Relaxed point defects in Mg2ZrO4 (C2/m)

Each is one defect in a periodic cell, named by the atoms that it adds and removes. Nearby atoms may have rearranged, and its site needn't be the most stable one. Unless it was free, the lattice is the bulk crystal's, which may come from another functional.

One interstitial Li atom (LiMg36O72Zr18, charge +1), loosely relaxed in r2SCAN:
127
Lattice="-10.951 6.667 -0.0061 -5.4755 -11.6673 -0.003 -8.3456 -1.6668 9.8884" pbc="T T T"
Zr -10.972 -6.671 0.008
Zr -10.838 -3.34 -0.002
Zr -5.47 -1.664 -0.001
Zr -10.981 -0.008 0.008
Li -13.825 -3.2 0.112
O -6.33 -10.003 1.019
O -11.812 -8.324 1.027
O -11.827 -4.958 1.017
O -6.323 -3.343 1.024
O -11.854 -1.722 1.005
O -6.33 -0.001 1.022
O -11.808 1.663 1.026
O -11.775 5.036 1.038
O -6.302 -6.707 1.05
O -15.007 -4.949 1.526
O -14.99 -1.731 1.501
O -9.617 -9.995 1.59
O -9.623 -6.649 1.593
O -4.136 -5.015 1.587
O -9.604 -3.333 1.625
O -4.134 -1.67 1.589
O -9.647 -0.021 1.604
O -9.624 3.336 1.595
Mg -7.753 -9.999 2.379
Mg -13.237 -8.329 2.373
Mg -7.748 -6.67 2.383
Mg -13.177 -5.011 2.442
Mg -7.725 -3.342 2.389
Mg -7.759 -0.003 2.36
Mg -13.23 1.663 2.378
Mg -13.221 5.003 2.375
Mg -15.562 -6.645 2.542
Mg -13.173 -1.656 2.456
Mg -15.562 -0.031 2.526
Mg -10.093 -8.327 2.556
Mg -10.08 -5.003 2.597
Mg -15.561 -3.335 2.57
Mg -4.608 -3.342 2.552
Mg -10.082 -1.672 2.603
Mg -4.613 -0.001 2.555
Mg -10.104 1.666 2.567
O -8.229 -11.666 3.338
O -8.235 -8.333 3.342
O -8.217 -5.005 3.349
O -8.217 -1.668 3.341
O -13.729 -0.001 3.348
O -8.232 1.661 3.332
O -13.7 3.334 3.333
O -13.719 -6.667 3.352
O -13.712 -3.335 3.365
O -11.524 -8.327 3.893
O -16.993 -6.661 3.9
O -11.531 -5 3.906
O -16.996 -3.333 3.895
O -6.034 -3.34 3.894
O -11.54 -1.66 3.903
O -16.984 -0.019 3.897
O -6.041 0.001 3.894
O -11.533 1.662 3.908
Zr -12.36 -9.992 4.908
Zr -17.862 -4.999 4.939
Zr -6.878 -5.017 4.942
Zr -17.862 -1.673 4.939
Zr -6.874 -1.687 4.919
Zr -12.38 3.342 4.938
Zr -12.382 -6.673 4.953
Zr -12.385 -3.333 4.968
Zr -12.408 0.019 4.952
O -13.228 -8.343 5.969
O -18.719 -6.66 5.98
O -7.758 -6.667 5.976
O -13.232 -5.001 5.987
O -18.722 -3.343 5.984
O -7.741 -3.334 5.967
O -13.238 -1.671 5.984
O -7.726 -0.004 5.987
O -13.243 1.676 5.981
O -11.027 -9.997 6.508
O -16.521 -8.341 6.533
O -11.051 -6.668 6.542
O -16.524 -5.003 6.533
O -16.53 -1.666 6.536
O -11.075 0.002 6.536
O -16.525 1.663 6.545
O -16.495 4.994 6.511
O -11.042 -3.329 6.551
Mg -9.215 0.002 7.238
Mg -14.657 -8.333 7.305
Mg -9.188 -6.674 7.32
Mg -20.145 -6.649 7.35
Mg -14.667 -5.004 7.323
Mg -20.15 -3.351 7.345
Mg -9.168 -3.338 7.307
Mg -14.668 -1.666 7.321
Mg -14.666 1.676 7.326
Mg -11.58 -11.669 7.377
Mg -11.536 -8.343 7.494
Mg -17.002 -6.674 7.487
Mg -11.519 -5.002 7.515
Mg -17.002 -3.334 7.49
Mg -11.528 -1.663 7.513
Mg -17.005 -0.005 7.511
Mg -11.543 1.673 7.504
Mg -17.008 3.337 7.492
O -15.118 -10.029 8.254
O -15.145 -6.677 8.291
O -9.655 -4.998 8.29
O -15.14 -3.336 8.287
O -20.63 -1.674 8.29
O -9.623 -1.638 8.255
O -15.138 0.002 8.288
O -15.153 3.343 8.297
O -20.742 -4.995 8.414
O -12.964 -8.344 8.842
O -18.439 -6.649 8.826
O -18.435 -3.349 8.836
O -18.434 3.333 8.843
O -12.816 -11.656 8.918
O -12.948 -5.007 8.854
O -12.947 -1.665 8.859
O -18.437 -0.02 8.859
O -12.957 1.686 8.861
Zr -13.859 -9.987 9.876
Zr -13.792 -6.656 9.871
Zr -8.355 -1.678 9.882
Zr -13.811 0.002 9.883
Zr -19.271 1.655 9.873
